Relaxed surfaces of NaK3Ag4N4O12F4 (Pm)

Miller indices refer to the conventional cell with roughly a = 5.1 Å, b = 8.3 Å, c = 9.5 Å, beta = 88.7°. A slab's termination, or an adsorbate's site, needn't be the most stable one. Unless it was free, the lattice is the bulk crystal's, which may come from another functional.

A (010) slab (8 Ag, 8 F, 6 K, 8 N, 2 Na and 24 O atoms), relaxed in r2SCAN with the first 27 atoms held:
56
Lattice="5.1362 0 0 -0.2155 9.5158 0 0 0 31.8886" pbc="T T F"
O 5.034 1.193 11.858
N 5.068 2.445 12.048
O 3.995 3.077 12.129
O 1.032 3.019 12.159
K 2.488 4.735 13.813
F -0.079 5.897 13.813
K 4.931 8.49 13.813
F 2.354 9.06 13.813
O 1.032 3.019 15.467
O 3.995 3.077 15.498
N 5.068 2.445 15.578
Ag 2.513 0.851 15.698
O 5.034 1.193 15.769
Ag -0.068 5.624 16.12
O 2.564 6.06 16.244
N 2.455 7.314 16.381
O 1.309 7.816 16.43
O 3.477 8.018 16.451
F 2.077 1.13 17.983
K 2.483 3.675 17.983
F -0.068 4.345 17.983
Na 0.059 9.341 17.983
O 1.309 7.816 19.536
O 3.477 8.018 19.515
N 2.455 7.314 19.585
O 2.564 6.06 19.722
Ag -0.068 5.624 19.847
O 1.441 8.088 8.016
O 3.576 8.506 8.04
N 2.64 7.711 8.149
O 2.857 6.485 8.39
Ag 0.12 6.338 8.632
F -0.063 4.316 9.505
Na 0.344 0.014 9.578
K 2.502 3.663 9.607
F 2.107 1.228 9.755
O 1.335 7.729 11.066
O 3.508 7.88 11.124
N 2.466 7.209 11.199
O 2.538 5.962 11.42
Ag -0.078 5.558 11.504
Ag 2.524 0.788 11.92
O 5.026 1.173 20.144
Ag 2.528 0.843 20.241
N 5.076 2.407 20.45
O 1.049 2.95 20.615
O 4.012 3.04 20.59
K -0.172 8.475 22.027
F -0.066 5.971 22.066
F 2.393 8.92 22.187
K 2.497 5.102 22.378
Ag 2.51 1.454 23.053
O 4.929 1.518 23.271
N -0.028 2.701 23.7
O 1.156 3.109 23.847
O 4.145 3.419 23.969

A (010) slab (8 Ag, 8 F, 6 K, 8 N, 2 Na and 24 O atoms), relaxed in r2SCAN with the first 21 atoms held:
56
Lattice="5.1362 0 0 -0.2155 9.5158 0 0 0 30.5849" pbc="T T F"
O 1.309 7.816 13.502
O 3.477 8.018 13.482
N 2.455 7.314 13.551
O 2.564 6.06 13.688
Ag -0.068 5.624 13.813
Ag 2.513 0.851 14.235
O 5.034 1.193 14.164
N 5.068 2.445 14.355
O 3.995 3.077 14.435
O 1.032 3.019 14.465
K 2.488 4.735 16.12
F -0.079 5.897 16.12
K 4.931 8.49 16.12
F 2.354 9.06 16.12
O 1.032 3.019 17.774
O 3.995 3.077 17.804
N 5.068 2.445 17.885
Ag 2.513 0.851 18.004
O 5.034 1.193 18.075
Ag -0.068 5.624 18.426
O 2.564 6.06 18.551
K 2.305 5.882 7.532
F 4.877 6.031 7.711
F 2.273 8.571 7.894
K 4.842 8.52 8.098
O 0.996 2.877 9.321
O 3.961 3.02 9.387
N 5.011 2.362 9.494
Ag 2.442 0.714 9.625
O 4.936 1.119 9.772
Ag 4.944 5.472 9.939
O 2.435 6.017 10.232
N 2.309 7.26 10.446
O 1.155 7.743 10.506
O 3.319 7.971 10.563
F 2.058 1.11 11.929
K 2.445 3.656 11.885
F 5.035 4.376 11.908
Na 0.021 9.342 12.016
N 2.455 7.292 18.824
O 1.309 7.78 18.948
O 3.478 7.988 18.949
F 2.038 1.157 20.244
F -0.009 4.284 20.245
K 2.532 3.716 20.307
Na -0.005 9.436 20.422
O 2.697 6.367 21.745
Ag -0.041 5.851 21.871
N 2.384 7.556 21.995
O 1.163 7.856 22.124
O 3.262 8.431 22.129
Ag 2.531 1.139 22.535
O 4.908 1.511 22.496
N 0.029 2.738 22.699
O 1.227 3.091 22.822
O 4.245 3.566 22.785

A (031) slab (16 Ag, 16 F, 12 K, 16 N, 4 Na and 48 O atoms), relaxed in r2SCAN with the first 56 atoms held:
112
Lattice="5.1362 0 0 -0.6464 29.7406 0 0 0 25.0198" pbc="T T F"
F -0.283 15.643 10.448
F 2.569 0.731 10.46
O 3.565 24.257 10.521
K 0.01 0.184 10.62
O 3.477 9.605 10.616
K 2.267 15 10.636
N -0.5 23.628 10.621
O 0.601 24.21 10.566
N 2.455 8.91 10.747
O 1.309 9.405 10.653
O 4.603 22.373 10.789
O 3.261 19.598 10.889
Ag -0.068 7.214 10.969
O 2.564 7.668 10.967
O 1.093 19.41 10.965
Ag 2.082 22.064 10.953
O 1.032 4.531 11.074
O 3.995 4.595 11.087
N 2.239 18.942 11.153
N -0.069 4.011 11.341
F 1.862 12.557 11.35
F -0.51 27.436 11.347
O 2.348 17.777 11.636
Na 0.059 11.305 11.716
K 2.057 26.32 11.673
Ag 2.513 2.515 11.903
O 5.034 2.863 11.875
Ag -0.284 17.393 11.878
F -0.068 6.509 13.117
F 2.138 21.338 13.129
O 0.816 15.076 13.235
O 3.78 15.123 13.19
O 1.524 0.271 13.321
O 3.692 0.471 13.284
K 2.483 5.866 13.305
N -0.284 14.494 13.289
K -0.421 20.791 13.289
N 2.024 29.517 13.415
O 4.819 13.239 13.457
O 1.309 10.276 13.634
O 3.477 10.464 13.557
Ag 2.298 12.93 13.621
Ag -0.499 27.821 13.638
O 2.133 28.274 13.635
O 0.601 25.138 13.742
N 2.455 9.808 13.821
O 3.565 25.202 13.755
F 2.077 3.423 14.018
F -0.295 18.302 14.016
N -0.5 24.618 14.009
O 2.564 8.643 14.305
K 2.272 17.186 14.342
Na 0.274 2.171 14.384
Ag -0.068 8.259 14.547
O 4.603 23.469 14.544
Ag 2.082 23.121 14.572
O 4.315 3.899 7.729
O 1.311 3.473 7.786
F 4.552 24.708 7.809
F 2.383 9.724 7.902
K 1.975 24.088 7.935
N 0.11 3.139 7.995
K -0.181 9.343 8.025
O 1.059 18.244 8.025
O 3.199 18.657 8.034
N 2.263 17.856 8.072
Ag -0.254 16.264 8.197
O 2.474 16.61 8.157
O 2.819 29.003 8.233
Ag 2.619 1.632 8.322
O 3.935 13.907 8.414
O 5.025 1.986 8.476
O 0.937 13.567 8.542
O 0.705 28.568 8.47
K 2.516 5.913 8.623
N 1.906 28.236 8.571
F -0.063 6.921 8.76
N -0.237 13.203 8.76
Na 0.014 20.278 8.841
F 1.597 21.73 8.769
Ag -0.54 26.562 8.947
O 2.184 27.078 9.028
Ag 2.278 11.612 9.062
O 4.689 12.084 9.33
K -0.17 11.53 15.76
K 2.012 26.376 15.908
F -0.561 26.961 15.935
F 2.404 11.973 15.972
Ag 2.656 3.946 16.14
Ag 2.234 14.138 16.178
Ag -0.425 29.116 16.184
O -0.012 4.166 16.314
N 0.068 5.425 16.305
O 1.203 5.963 16.338
O 4.164 6.11 16.265
Ag -0.223 18.759 16.258
N 2.718 0.823 16.424
O 1.515 1.221 16.384
O 3.649 1.649 16.364
O 2.477 19.126 16.442
O 4.621 14.402 16.503
N -0.233 15.628 16.539
O 0.984 15.985 16.512
N 2.262 20.366 16.484
O 1.061 20.757 16.546
O 3.2 21.175 16.455
O 2.307 29.334 16.531
O 4.004 16.491 16.594
F -0.067 9.171 16.659
Na -0.15 22.837 16.75
F 1.665 23.985 16.65
K 2.498 8.398 16.955

A (100) slab (12 Ag, 12 F, 9 K, 12 N, 3 Na and 36 O atoms), relaxed in r2SCAN with the first 32 atoms held:
84
Lattice="8.3396 0 0 0 9.5182 0 0 0 30.5581" pbc="T T F"
O 1.532 1.697 12.508
O 6.807 1.697 12.508
O 2.485 6.649 12.915
O 5.854 6.649 12.915
O 2.214 8.556 13.911
O 6.126 8.556 13.911
K 4.17 1.259 13.972
F 4.17 3.853 14.04
Ag 1.863 4.127 14.045
Ag 6.476 4.127 14.045
F 0 5.405 14.017
N 2.405 7.305 13.972
N 5.935 7.305 13.972
Na 0 0.413 14.256
O 2.516 6.756 15.085
O 5.824 6.756 15.085
O 1.553 1.967 15.471
O 6.787 1.967 15.471
F 0 8.668 16.088
F 4.17 0.747 16.544
Ag 2.285 8.957 16.518
Ag 6.055 8.957 16.518
N 1.602 2.494 16.605
N 6.738 2.494 16.605
K 4.17 5.074 16.58
K 0 6.133 16.551
O 1.739 3.75 16.686
O 6.601 3.75 16.686
O 1.532 1.814 17.643
O 6.807 1.814 17.643
O 2.485 6.765 18.05
O 5.854 6.765 18.05
O 2.304 6.764 7.729
O 6.036 6.764 7.729
O 2.066 8.679 8.736
O 6.274 8.679 8.736
Ag 2.096 4.374 8.791
Ag 6.243 4.374 8.791
N 2.27 7.426 8.76
N 6.07 7.426 8.76
K 4.17 1.124 8.998
F 4.17 3.667 9.045
F 0 4.839 9.044
Na 0 0.188 9.578
O 2.442 6.873 9.894
O 5.897 6.873 9.894
O 1.584 1.846 10.338
O 6.756 1.846 10.338
K 4.17 5.068 11.41
K 0 5.959 11.41
F 0 8.529 11.395
Ag 2.366 8.815 11.405
Ag 5.974 8.815 11.405
F 4.17 0.712 11.471
N 1.643 2.379 11.468
N 6.696 2.379 11.468
O 1.831 3.624 11.556
O 6.509 3.624 11.556
K 4.17 1.295 19.074
F 4.17 3.902 19.086
Ag 1.794 4.139 19.117
Ag 6.546 4.139 19.117
F 0 5.545 19.08
N 2.315 7.399 19.11
N 6.024 7.399 19.11
O 2.035 8.629 19.059
O 6.305 8.629 19.059
Na 0 0.559 19.378
O 2.43 6.838 20.224
O 5.91 6.838 20.224
O 1.584 2.194 20.61
O 6.755 2.194 20.61
K 4.17 5.11 21.313
F 0 8.659 21.364
F 4.17 0.254 21.498
K 0 6.105 21.5
Ag 2.09 9.243 21.744
Ag 6.249 9.243 21.744
N 1.649 2.719 21.77
N 6.69 2.719 21.77
O 1.766 3.976 21.846
O 6.573 3.976 21.846
O 1.615 2.02 22.779
O 6.724 2.02 22.779

A (011) slab (16 Ag, 16 F, 12 K, 16 N, 4 Na and 48 O atoms), relaxed in r2SCAN with the first 44 atoms held:
112
Lattice="10.2724 0 0 -0.2155 12.653 0 0 0 28.11" pbc="T T F"
F 0.148 1.608 11.939
F 5.284 1.608 11.939
F 2.569 7.902 11.967
F 7.705 7.902 11.967
O 2.779 4.044 12.116
O 7.915 4.044 12.116
K 0.01 7.473 12.343
K 5.146 7.473 12.343
K 2.698 1.104 12.381
K 7.834 1.104 12.381
O -0.102 10.431 12.351
O 5.034 10.431 12.351
Ag 0.147 3.798 12.497
Ag 5.283 3.798 12.497
Ag 2.513 10.127 12.523
Ag 7.65 10.127 12.523
F 0.136 5.523 14.052
F 5.272 5.523 14.052
F 2.077 11.843 14.058
F 7.213 11.843 14.058
O 4.211 2.292 14.644
O 9.347 2.292 14.644
O 3.692 8.857 14.638
O 8.829 8.857 14.638
O 1.247 2.269 14.705
O 6.383 2.269 14.705
K 2.703 4.649 14.818
K 7.839 4.649 14.818
O 1.524 8.691 14.755
O 6.66 8.691 14.755
Na 0.274 10.862 14.918
Na 5.411 10.862 14.918
N 0.147 1.764 15
N 5.283 1.764 15
N 2.67 8.282 15.049
N 7.806 8.282 15.049
O 0.113 0.697 15.681
O 5.25 0.697 15.681
O 2.779 7.248 15.773
O 7.915 7.248 15.773
Ag 2.729 0.486 15.96
Ag 7.865 0.486 15.96
Ag 0.147 6.838 15.966
Ag 5.283 6.838 15.966
F 0.046 12.604 7.973
F 2.187 6.261 8.074
O 8.954 9.132 8.157
O 7.098 3.703 8.394
Na 4.184 5.645 8.426
O 3.904 9.305 8.39
K 8.058 11.693 8.364
O 3.977 3.318 8.513
O 9.226 3.288 8.546
O 0.823 9.303 8.475
O 6.03 9.728 8.459
K 2.243 11.588 8.461
N 5.079 8.958 8.611
N 8.032 2.961 8.687
N 10.014 8.724 8.664
Na 0.464 5.196 8.797
N 2.996 2.678 8.948
O 1.852 3.156 8.953
O 5.296 7.759 9.028
O 7.786 1.786 9.175
O 3.194 1.51 9.41
O 9.977 7.69 9.409
Ag 0.214 1.358 9.679
Ag 5.574 1.628 9.68
Ag 7.539 7.582 9.67
Ag 2.389 7.836 9.722
O 8.751 5.424 10.658
O 3.635 5.467 10.73
O 4.038 11.615 10.822
O 6.602 5.319 10.949
O 1.063 11.593 10.943
O 6.206 11.615 10.947
O 9.161 11.637 10.865
O 1.476 5.347 10.983
N 7.758 4.939 11.227
N 2.633 4.965 11.261
N -0.049 11.234 11.374
N 5.093 11.236 11.359
O 3.65 11.041 16.861
O 9.408 4.684 17.04
O 6.686 10.867 17.044
O 8.865 10.909 16.991
O 6.302 4.714 17.051
O 1.493 10.841 17.081
O 1.301 4.551 17.192
O 4.145 4.518 17.256
N 2.68 10.394 17.283
N 0.145 4.043 17.365
N 5.322 4.026 17.367
N 7.773 10.362 17.357
Ag 2.753 2.71 17.781
O 5.447 2.863 17.783
Ag 0.087 9.103 17.761
O 0.058 2.902 17.856
O 2.818 9.326 17.894
O 7.83 9.316 18.036
F 7.926 0.798 18.3
F 5.254 7.242 18.285
F 2.683 0.666 18.424
F 0.204 7.058 18.412
K 0.15 0.248 18.503
K 2.756 6.649 18.55
K 5.343 0.163 18.666
K 7.826 6.53 18.718
Ag 7.836 2.735 19.16
Ag 5.281 9.148 19.211
F 7.711 4.537 20.102
F 5.248 10.931 20.194
